Relaxed structures: P21/m MoTe2(001) on Fddd TiSi2(111)

6 cells of MoTe2(001) on 6 of TiSi2(111), with [120] along [1-10]; the film is strained by +1.7% and −0.1% in the plane and −0.8% along its normal. The learned potential PET-MAD placed the film on the substrate, for up to three pairs of terminations. DFT then relaxed up to 6 Å on each side of the interface, with the rest of the substrate held and the rest of the film rigid, and the same atoms of each slab alone.

The interface (24 Mo, 96 Si, 48 Te and 48 Ti atoms), relaxed in r2SCAN+rVV10:
216
Lattice="9.513 0 0 3.5986 14.1871 0 0 0 40.32" pbc="T T F"
Si 3.594 3.969 6.689
Si 8.351 3.969 6.689
Si 4.794 8.698 6.689
Si 9.55 8.698 6.689
Si 5.993 13.427 6.689
Si 10.75 13.427 6.689
Si 4.891 2.034 7.267
Si 9.648 2.034 7.267
Si 6.091 6.763 7.267
Si 10.847 6.763 7.267
Si 7.29 11.492 7.267
Si 12.047 11.492 7.267
Ti 1.262 4.309 7.612
Ti 6.018 4.309 7.612
Ti 2.461 9.039 7.612
Ti 7.218 9.039 7.612
Ti 3.66 13.768 7.612
Ti 8.417 13.768 7.612
Ti 2.436 1.538 8.412
Ti 7.193 1.538 8.412
Ti 3.636 6.267 8.412
Ti 8.392 6.267 8.412
Ti 4.835 10.996 8.412
Ti 9.592 10.996 8.412
Si 3.681 3.755 9.024
Si 8.438 3.755 9.024
Si 4.881 8.484 9.024
Si 9.637 8.484 9.024
Si 6.08 13.213 9.024
Si 10.837 13.213 9.024
Si 4.845 0.939 9.754
Si 9.602 0.939 9.754
Si 6.045 5.668 9.754
Si 10.801 5.668 9.754
Si 7.244 10.397 9.754
Si 12.001 10.397 9.754
Si 1.218 3.168 10.026
Si 5.975 3.168 10.026
Si 2.418 7.897 10.026
Si 7.174 7.897 10.026
Si 3.617 12.626 10.026
Si 8.374 12.626 10.026
Si 2.374 0.414 11
Si 7.13 0.414 11
Si 3.574 5.144 11
Si 8.33 5.144 11
Si 4.773 9.873 11
Si 9.53 9.873 11
Ti 3.631 2.582 11.31
Ti 8.388 2.582 11.31
Ti 4.831 7.311 11.31
Ti 9.587 7.311 11.31
Ti 6.03 12.04 11.31
Ti 10.787 12.04 11.31
Ti 1.241 4.511 12.217
Ti 5.998 4.511 12.217
Ti 2.441 9.24 12.217
Ti 7.197 9.24 12.217
Ti 3.64 13.969 12.217
Ti 8.397 13.969 12.217
Si 1.262 1.989 12.541
Si 6.018 1.989 12.541
Si 2.461 6.718 12.541
Si 7.218 6.718 12.541
Si 3.661 11.447 12.541
Si 8.417 11.447 12.541
Si 3.64 3.903 13.47
Si 8.397 3.903 13.47
Si 4.84 8.632 13.47
Si 9.596 8.632 13.47
Si 6.039 13.361 13.47
Si 10.796 13.361 13.47
Si 3.578 1.402 13.751
Si 8.334 1.402 13.751
Si 4.777 6.131 13.751
Si 9.534 6.131 13.751
Si 5.977 10.86 13.751
Si 10.733 10.86 13.751
Si 1.2 3.315 14.68
Si 5.956 3.315 14.68
Si 2.399 8.044 14.68
Si 7.156 8.044 14.68
Si 3.599 12.773 14.68
Si 8.355 12.773 14.68
Ti 1.22 0.793 15.004
Ti 5.977 0.793 15.004
Ti 2.42 5.522 15.004
Ti 7.176 5.522 15.004
Ti 3.619 10.251 15.004
Ti 8.376 10.251 15.004
Ti 3.583 2.712 15.925
Ti 8.325 2.716 15.923
Ti 4.777 7.443 15.923
Ti 9.529 7.451 15.926
Ti 5.973 12.176 15.912
Ti 10.721 12.178 15.938
Si 3.621 0.176 16.249
Si 8.366 0.166 16.185
Si 4.825 4.896 16.204
Si 9.582 4.897 16.214
Si 6.024 9.619 16.2
Si 10.778 9.636 16.232
Si 1.26 2.138 17.19
Si 5.988 2.148 17.211
Si 2.446 6.873 17.198
Si 7.21 6.881 17.204
Si 3.627 11.608 17.195
Si 8.402 11.614 17.205
Si 4.774 13.811 17.446
Si 2.37 4.36 17.456
Si 7.127 4.374 17.464
Si 3.566 9.074 17.462
Si 8.328 9.108 17.486
Si 9.529 13.83 17.522
Si 8.367 1.518 18.171
Si 9.568 6.249 18.229
Si 4.772 6.259 18.194
Si 5.968 10.978 18.168
Si 3.593 1.524 18.32
Si 10.709 10.99 18.272
Ti 9.537 3.726 18.824
Ti 4.771 3.769 18.808
Ti 5.962 8.468 18.837
Ti 10.743 8.481 18.845
Ti 11.906 13.206 18.844
Ti 7.157 13.185 18.867
Ti 1.184 0.936 19.589
Ti 3.58 10.406 19.589
Ti 2.438 5.616 19.668
Ti 7.198 5.656 19.673
Ti 5.856 0.97 19.788
Si 7.122 3.196 19.821
Si 8.365 7.866 19.842
Ti 8.376 10.357 19.75
Si 4.731 12.66 19.818
Si 2.432 3.105 19.86
Si 3.548 7.944 19.934
Si 9.525 12.633 19.958
Si 8.396 1.285 20.501
Si 4.895 6.104 20.532
Si 5.99 10.723 20.493
Si 9.614 5.89 20.58
Si 10.847 10.739 20.697
Si 3.453 1.097 20.805
Te 6.02 2.162 22.924
Te 3.366 4.658 22.876
Te 7.879 9.463 22.933
Te 10.456 7.154 23.049
Te 5.29 11.821 23.118
Te 12.209 14.066 23.077
Te 9.432 3.468 23.49
Te 6.93 5.795 23.454
Te 4.329 8.186 23.537
Te 8.729 12.871 23.597
Te 2.596 1.079 23.653
Te 11.241 10.576 23.675
Mo 5.194 3.941 24.765
Mo 7.769 1.623 24.922
Mo 2.69 6.302 24.898
Mo 2.198 3.54 25.022
Mo 6.713 8.135 25.022
Mo 9.494 8.779 24.967
Mo 7.038 11.023 24.957
Mo 4.416 13.491 25.031
Mo 5.039 0.952 25.104
Mo 9.241 5.849 25.07
Mo 4.129 10.528 25.137
Mo 11.081 12.893 25.202
Te 7.519 3.986 26.374
Te 5.016 6.286 26.372
Te 2.399 8.663 26.436
Te 0.617 1.66 26.468
Te 9.355 11.046 26.548
Te 6.842 13.392 26.486
Te 4.056 2.772 26.884
Te 1.48 5.161 27.022
Te 8.394 7.465 27.032
Te 5.865 9.766 27.032
Te 6.702 0.433 27.122
Te 3.324 12.195 27.117
Te 2.205 0.747 29.971
Te 9.146 3.111 29.971
Te 6.575 5.476 29.971
Te 4.004 7.84 29.971
Te 10.946 10.205 29.971
Te 8.375 12.569 29.971
Te 5.7 1.955 30.583
Te 3.128 4.32 30.583
Te 10.07 6.684 30.583
Te 7.499 9.049 30.583
Te 4.928 11.413 30.583
Te 11.869 13.778 30.583
Mo 0.46 1.431 31.911
Mo 7.401 3.796 31.911
Mo 4.83 6.16 31.911
Mo 2.259 8.525 31.911
Mo 9.201 10.889 31.911
Mo 6.63 13.254 31.911
Mo 3.321 1.958 32.104
Mo 10.263 4.322 32.104
Mo 7.692 6.687 32.104
Mo 5.12 9.051 32.104
Mo 12.062 11.416 32.104
Mo 9.491 13.78 32.104
Te 7.6 1.439 33.465
Te 5.029 3.804 33.465
Te 2.457 6.168 33.465
Te 9.399 8.533 33.465
Te 6.828 10.897 33.465
Te 4.257 13.262 33.465
Te 4.144 0.271 34.045
Te 1.573 2.635 34.045
Te 8.514 5 34.045
Te 5.943 7.364 34.045
Te 3.372 9.729 34.045
Te 10.314 12.093 34.045

The strained slab of P21/m MoTe2(001) alone (24 Mo and 48 Te atoms), relaxed in r2SCAN+rVV10:
72
Lattice="9.513 0 0 3.5986 14.1871 0 0 0 24" pbc="T T F"
Te 8.703 0.061 6.451
Te 6.132 2.426 6.451
Te 3.56 4.791 6.451
Te 10.502 7.155 6.451
Te 7.93 9.518 6.451
Te 5.359 11.884 6.451
Te 2.633 1.218 7.034
Te 9.575 3.582 7.033
Te 7.004 5.947 7.033
Te 4.432 8.311 7.032
Te 11.374 10.676 7.034
Te 8.803 13.04 7.034
Mo 7.867 1.734 8.392
Mo 5.295 4.098 8.392
Mo 2.724 6.463 8.393
Mo 9.665 8.826 8.393
Mo 7.094 11.191 8.392
Mo 4.523 13.555 8.392
Mo 5.001 1.207 8.583
Mo 2.428 3.572 8.583
Mo 9.37 5.936 8.583
Mo 6.798 8.3 8.583
Mo 4.227 10.665 8.583
Mo 11.169 13.03 8.583
Te 0.717 1.719 9.9
Te 7.658 4.083 9.9
Te 5.087 6.448 9.901
Te 2.515 8.812 9.9
Te 9.457 11.177 9.9
Te 6.886 13.541 9.899
Te 6.74 0.522 10.521
Te 4.168 2.886 10.52
Te 1.597 5.251 10.521
Te 8.538 7.614 10.521
Te 5.967 9.979 10.521
Te 3.396 12.343 10.521
Te 2.338 0.907 13.392
Te 9.28 3.271 13.392
Te 6.708 5.636 13.392
Te 4.137 8 13.392
Te 11.079 10.365 13.392
Te 8.508 12.729 13.392
Te 5.833 2.115 14.005
Te 3.261 4.48 14.005
Te 10.203 6.844 14.005
Te 7.632 9.209 14.005
Te 5.061 11.573 14.005
Te 12.002 13.938 14.005
Mo 0.593 1.591 15.333
Mo 7.535 3.956 15.333
Mo 4.963 6.32 15.333
Mo 2.392 8.685 15.333
Mo 9.334 11.049 15.333
Mo 6.763 13.414 15.333
Mo 3.454 2.118 15.526
Mo 10.396 4.482 15.526
Mo 7.825 6.847 15.526
Mo 5.254 9.211 15.526
Mo 12.195 11.576 15.526
Mo 9.624 13.941 15.526
Te 7.733 1.599 16.886
Te 5.162 3.964 16.886
Te 2.591 6.328 16.886
Te 9.532 8.693 16.886
Te 6.961 11.057 16.886
Te 4.39 13.422 16.886
Te 4.277 0.431 17.466
Te 1.706 2.795 17.466
Te 8.648 5.16 17.466
Te 6.076 7.524 17.466
Te 3.505 9.889 17.466
Te 10.447 12.253 17.466

The interface (24 Mo, 96 Si, 48 Te and 48 Ti atoms), relaxed in r2SCAN+rVV10:
216
Lattice="9.513 0 0 3.5986 14.1871 0 0 0 40.32" pbc="T T F"
Si 3.594 3.969 6.694
Si 8.351 3.969 6.694
Si 4.794 8.698 6.694
Si 9.55 8.698 6.694
Si 5.993 13.427 6.694
Si 10.75 13.427 6.694
Si 4.891 2.034 7.272
Si 9.648 2.034 7.272
Si 6.091 6.763 7.272
Si 10.847 6.763 7.272
Si 7.29 11.492 7.272
Si 12.047 11.492 7.272
Ti 1.262 4.309 7.617
Ti 6.018 4.309 7.617
Ti 2.461 9.039 7.617
Ti 7.218 9.039 7.617
Ti 3.66 13.768 7.617
Ti 8.417 13.768 7.617
Ti 2.436 1.538 8.417
Ti 7.193 1.538 8.417
Ti 3.636 6.267 8.417
Ti 8.392 6.267 8.417
Ti 4.835 10.996 8.417
Ti 9.592 10.996 8.417
Si 3.681 3.755 9.028
Si 8.438 3.755 9.028
Si 4.881 8.484 9.028
Si 9.637 8.484 9.028
Si 6.08 13.213 9.028
Si 10.837 13.213 9.028
Si 4.845 0.939 9.759
Si 9.602 0.939 9.759
Si 6.045 5.668 9.759
Si 10.801 5.668 9.759
Si 7.244 10.397 9.759
Si 12.001 10.397 9.759
Si 1.218 3.168 10.031
Si 5.975 3.168 10.031
Si 2.418 7.897 10.031
Si 7.174 7.897 10.031
Si 3.617 12.626 10.031
Si 8.374 12.626 10.031
Si 2.374 0.414 11.005
Si 7.13 0.414 11.005
Si 3.574 5.144 11.005
Si 8.33 5.144 11.005
Si 4.773 9.873 11.005
Si 9.53 9.873 11.005
Ti 3.631 2.582 11.315
Ti 8.388 2.582 11.315
Ti 4.831 7.311 11.315
Ti 9.587 7.311 11.315
Ti 6.03 12.04 11.315
Ti 10.787 12.04 11.315
Ti 1.241 4.511 12.222
Ti 5.998 4.511 12.222
Ti 2.441 9.24 12.222
Ti 7.197 9.24 12.222
Ti 3.64 13.969 12.222
Ti 8.397 13.969 12.222
Si 1.262 1.989 12.546
Si 6.018 1.989 12.546
Si 2.461 6.718 12.546
Si 7.218 6.718 12.546
Si 3.661 11.447 12.546
Si 8.417 11.447 12.546
Si 3.64 3.903 13.475
Si 8.397 3.903 13.475
Si 4.84 8.632 13.475
Si 9.596 8.632 13.475
Si 6.039 13.361 13.475
Si 10.796 13.361 13.475
Si 3.578 1.402 13.756
Si 8.334 1.402 13.756
Si 4.777 6.131 13.756
Si 9.534 6.131 13.756
Si 5.977 10.86 13.756
Si 10.733 10.86 13.756
Si 1.2 3.315 14.685
Si 5.956 3.315 14.685
Si 2.399 8.044 14.685
Si 7.156 8.044 14.685
Si 3.599 12.773 14.685
Si 8.355 12.773 14.685
Ti 1.22 0.793 15.009
Ti 5.977 0.793 15.009
Ti 2.42 5.522 15.009
Ti 7.176 5.522 15.009
Ti 3.619 10.251 15.009
Ti 8.376 10.251 15.009
Ti 3.578 2.713 15.928
Ti 8.329 2.721 15.93
Ti 4.773 7.447 15.917
Ti 9.521 7.45 15.944
Ti 5.982 12.169 15.931
Ti 10.724 12.174 15.928
Si 3.625 0.166 16.209
Si 8.382 0.167 16.217
Si 4.824 4.89 16.204
Si 9.58 4.907 16.237
Si 10.764 9.623 16.19
Si 6.021 9.634 16.256
Si 1.248 2.143 17.204
Si 6.011 2.152 17.209
Si 2.428 6.879 17.2
Si 7.203 6.885 17.211
Si 3.66 11.596 17.195
Si 8.387 11.605 17.217
Si 2.365 4.344 17.466
Si 7.128 4.379 17.489
Si 3.574 9.082 17.451
Si 8.331 9.098 17.538
Si 4.77 13.817 17.46
Si 9.525 13.833 17.47
Si 3.572 1.528 18.198
Si 8.375 1.518 18.231
Si 4.769 6.249 18.171
Si 10.769 10.975 18.173
Si 9.505 6.263 18.274
Si 5.996 10.979 18.33
Ti 4.761 3.739 18.838
Ti 9.543 3.754 18.848
Ti 7.169 13.227 18.81
Ti 11.937 13.183 18.829
Ti 5.959 8.455 18.877
Ti 10.705 8.476 18.852
Ti 2.386 5.675 19.591
Ti 3.585 10.392 19.596
Ti 1.239 0.884 19.675
Ti 5.997 0.927 19.687
Si 7.165 3.135 19.84
Ti 7.179 5.625 19.754
Si 3.534 7.927 19.82
Ti 8.254 10.434 19.804
Si 9.523 12.655 19.821
Si 2.345 3.216 19.942
Si 4.835 12.559 19.866
Si 8.325 7.908 19.982
Si 3.695 1.378 20.536
Si 4.794 5.989 20.496
Si 10.797 10.744 20.5
Si 8.411 1.153 20.579
Si 9.652 6.009 20.692
Si 5.848 10.55 20.829
Te 6.705 4.723 22.927
Te 8.442 11.583 22.901
Te 5.777 14.112 22.859
Te 9.273 2.42 23.026
Te 4.129 7.084 23.107
Te 11.052 9.309 23.06
Te 5.748 1.039 23.426
Te 3.148 3.44 23.521
Te 11.844 12.903 23.459
Te 7.558 8.111 23.572
Te 10.068 5.823 23.659
Te 5.035 10.538 23.663
Mo 7.617 13.37 24.735
Mo 1.489 1.578 24.886
Mo 10.203 11.045 24.903
Mo 8.062 1.093 25.04
Mo 5.545 3.367 24.991
Mo 8.328 4.032 24.96
Mo 5.86 6.286 24.953
Mo 3.255 8.746 25.027
Mo 4.58 13.012 24.995
Mo 2.965 5.772 25.111
Mo 7.496 10.353 25.081
Mo 9.91 8.138 25.179
Te 3.84 1.531 26.339
Te 9.944 13.418 26.341
Te 1.236 3.926 26.434
Te 8.195 6.3 26.535
Te 5.684 8.642 26.484
Te 3.044 11.108 26.458
Te 6.458 12.186 26.828
Te 0.289 0.418 27.01
Te 7.207 2.696 27.008
Te 4.683 4.989 27.007
Te 2.146 7.427 27.094
Te 9.135 9.853 27.109
Te 2.148 2.332 29.939
Te 9.089 4.697 29.939
Te 6.518 7.061 29.939
Te 3.947 9.425 29.939
Te 10.889 11.79 29.939
Te 8.318 14.155 29.939
Te 8.205 1.167 30.552
Te 5.633 3.532 30.552
Te 3.062 5.896 30.552
Te 10.004 8.261 30.552
Te 7.433 10.626 30.552
Te 4.861 12.99 30.552
Mo 2.973 0.647 31.876
Mo 9.915 3.012 31.876
Mo 7.344 5.376 31.876
Mo 4.772 7.741 31.876
Mo 11.714 10.105 31.876
Mo 9.143 12.47 31.876
Mo 5.836 1.174 32.076
Mo 3.265 3.539 32.076
Mo 10.206 5.903 32.076
Mo 7.635 8.268 32.076
Mo 5.064 10.632 32.076
Mo 12.006 12.997 32.076
Te 0.598 0.65 33.43
Te 7.54 3.014 33.43
Te 4.968 5.379 33.43
Te 2.397 7.743 33.43
Te 9.339 10.108 33.43
Te 6.768 12.472 33.43
Te 4.082 1.848 34.017
Te 1.511 4.212 34.017
Te 8.453 6.577 34.017
Te 5.881 8.941 34.017
Te 3.31 11.306 34.017
Te 10.252 13.671 34.017

The strained slab of P21/m MoTe2(001) alone (24 Mo and 48 Te atoms), relaxed in r2SCAN+rVV10:
72
Lattice="9.513 0 0 3.5986 14.1871 0 0 0 24" pbc="T T F"
Te 9.177 2.188 6.456
Te 6.604 4.551 6.456
Te 4.034 6.917 6.456
Te 10.975 9.28 6.455
Te 8.405 11.646 6.455
Te 5.832 14.009 6.455
Te 5.668 0.968 7.034
Te 3.097 3.333 7.036
Te 10.039 5.697 7.034
Te 7.467 8.062 7.036
Te 4.896 10.426 7.034
Te 11.838 12.791 7.035
Mo 1.391 1.487 8.401
Mo 8.333 3.852 8.401
Mo 5.761 6.216 8.401
Mo 3.191 8.581 8.401
Mo 10.132 10.945 8.401
Mo 7.561 13.31 8.401
Mo 8.039 0.961 8.577
Mo 5.466 3.325 8.577
Mo 2.896 5.691 8.577
Mo 9.837 8.054 8.577
Mo 7.267 10.42 8.577
Mo 4.694 12.784 8.577
Te 3.761 1.479 9.907
Te 1.19 3.843 9.905
Te 8.132 6.208 9.907
Te 5.561 8.572 9.905
Te 2.989 10.937 9.907
Te 9.931 13.301 9.905
Te 0.246 0.255 10.52
Te 7.189 2.62 10.52
Te 4.616 4.984 10.52
Te 2.046 7.349 10.52
Te 8.987 9.713 10.52
Te 6.417 12.078 10.52
Te 2.089 2.24 13.392
Te 9.031 4.605 13.392
Te 6.46 6.969 13.392
Te 3.888 9.334 13.392
Te 10.83 11.698 13.392
Te 8.259 14.063 13.392
Te 8.146 1.076 14.005
Te 5.575 3.44 14.005
Te 3.003 5.805 14.005
Te 9.945 8.169 14.005
Te 7.374 10.534 14.005
Te 4.803 12.898 14.005
Mo 2.914 0.555 15.329
Mo 9.856 2.92 15.329
Mo 7.285 5.285 15.329
Mo 4.714 7.649 15.329
Mo 11.655 10.014 15.329
Mo 9.084 12.378 15.329
Mo 5.777 1.083 15.529
Mo 3.206 3.447 15.529
Mo 10.148 5.812 15.529
Mo 7.577 8.176 15.529
Mo 5.005 10.541 15.529
Mo 11.947 12.905 15.529
Te 0.539 0.558 16.882
Te 7.481 2.922 16.882
Te 4.91 5.287 16.882
Te 2.338 7.652 16.882
Te 9.28 10.016 16.882
Te 6.709 12.381 16.882
Te 4.023 1.756 17.47
Te 1.452 4.121 17.47
Te 8.394 6.485 17.47
Te 5.823 8.85 17.47
Te 3.252 11.214 17.47
Te 10.193 13.579 17.47
